Relaxed structures from a DFT study of the reaction SiCl2(g) → SiCl2* (addition to dangling bonds; the Si atom bridges the two sites) at the two atoms of one dimer (bare Ge and bare Ge) on clean Ge(001)-2×1

They can include metastable forms and reference structures, such as a clean host or a free molecule. Learned potentials proposed many of the starting structures, and made any amorphous part.

A slab (Cl2Ge112H32Si), relaxed in r2SCAN+rVV10 with the first 64 atoms held:
147
Lattice="16.001 0 0 0 16.001 0 0 0 27.5" pbc="T T F"
H 2 0.829 6
H 6 0.829 6
H 10.001 0.829 6
H 14.001 0.829 6
H 2 3.171 6
H 6 3.171 6
H 10.001 3.171 6
H 14.001 3.171 6
H 2 4.829 6
H 6 4.829 6
H 10.001 4.829 6
H 14.001 4.829 6
H 2 7.171 6
H 6 7.171 6
H 10.001 7.171 6
H 14.001 7.171 6
H 2 8.83 6
H 6 8.83 6
H 10.001 8.83 6
H 14.001 8.83 6
H 2 11.172 6
H 6 11.172 6
H 10.001 11.172 6
H 14.001 11.172 6
H 2 12.83 6
H 6 12.83 6
H 10.001 12.83 6
H 14.001 12.83 6
H 2 15.172 6
H 6 15.172 6
H 10.001 15.172 6
H 14.001 15.172 6
Ge 2 2 7
Ge 6 2 7
Ge 10.001 2 7
Ge 14.001 2 7
Ge 2 6 7
Ge 6 6 7
Ge 10.001 6 7
Ge 14.001 6 7
Ge 2 10.001 7
Ge 6 10.001 7
Ge 10.001 10.001 7
Ge 14.001 10.001 7
Ge 2 14.001 7
Ge 6 14.001 7
Ge 10.001 14.001 7
Ge 14.001 14.001 7
Ge 0 2 8.414
Ge 4 2 8.414
Ge 8.001 2 8.414
Ge 12.001 2 8.414
Ge 0 6 8.414
Ge 4 6 8.414
Ge 8.001 6 8.414
Ge 12.001 6 8.414
Ge 0 10.001 8.414
Ge 4 10.001 8.414
Ge 8.001 10.001 8.414
Ge 12.001 10.001 8.414
Ge 0 14.001 8.414
Ge 4 14.001 8.414
Ge 8.001 14.001 8.414
Ge 12.001 14.001 8.414
Ge 4.064 -0.001 9.823
Ge 7.99 0 9.825
Ge 12.064 -0.001 9.823
Ge 15.987 0 9.825
Ge 4.014 4.001 9.827
Ge 7.941 4.002 9.826
Ge 12.015 3.999 9.821
Ge 15.937 4 9.822
Ge 4.062 7.999 9.825
Ge 7.986 8 9.824
Ge 12.057 7.998 9.824
Ge 15.985 8.001 9.825
Ge 4.013 12.001 9.825
Ge 7.942 12.001 9.825
Ge 12.021 12.006 9.816
Ge 15.937 12.001 9.823
Ge 2.033 0 11.143
Ge 10.034 0.003 11.146
Ge 1.966 4 11.144
Ge 9.974 4.004 11.148
Ge 2.031 8.003 11.144
Ge 10.026 8.006 11.148
Ge 1.966 11.999 11.145
Ge 9.983 12.013 11.134
Ge 5.974 4 11.334
Ge 13.967 3.996 11.326
Ge 6.029 7.998 11.331
Ge 14.025 7.999 11.325
Ge 5.97 11.998 11.329
Ge 13.968 12.001 11.326
Ge 6.031 15.997 11.328
Ge 14.03 15.999 11.33
Ge 1.998 2 12.534
Ge 10.004 2.003 12.533
Ge 1.99 6.002 12.532
Ge 10.001 6.003 12.536
Ge 1.994 10 12.54
Ge 9.996 10.023 12.508
Ge 1.998 14.001 12.531
Ge 10 14.005 12.536
Ge 5.996 1.996 12.788
Ge 13.996 1.997 12.789
Ge 5.999 6.002 12.805
Ge 13.982 5.996 12.781
Ge 5.993 9.998 12.79
Ge 13.979 10 12.782
Ge 5.999 13.997 12.793
Ge 13.995 13.999 12.791
Ge 3.912 1.864 14.13
Ge 11.913 1.862 14.135
Ge 0.082 2.124 14.126
Ge 8.086 2.113 14.117
Ge 8.111 5.83 14.111
Ge 0.067 5.859 14.118
Ge 3.903 6.122 14.128
Ge 11.9 6.135 14.132
Ge 3.91 9.862 14.137
Ge 11.89 9.857 14.121
Ge 0.065 10.131 14.12
Ge 8.112 10.142 14.061
Ge 0.083 13.867 14.125
Ge 8.084 13.864 14.133
Ge 3.909 14.123 14.127
Ge 11.909 14.127 14.134
Ge 3.007 3.991 14.914
Ge 11.01 3.995 14.9
Ge 0.948 7.994 14.898
Ge 3.009 11.993 14.915
Ge 11.004 11.994 14.899
Ge 0.983 15.995 14.913
Ge 8.989 15.99 14.921
Ge 8.888 8.032 15.087
Ge 0.615 3.996 15.738
Ge 8.628 3.974 15.729
Ge 3.332 7.989 15.731
Ge 0.616 11.995 15.738
Ge 8.618 11.97 15.715
Ge 3.374 15.994 15.742
Ge 11.379 15.996 15.747
Ge 11.403 7.996 15.781
Si 7.761 8.02 17.122
Cl 6.207 9.221 17.64
Cl 7.904 6.55 18.515
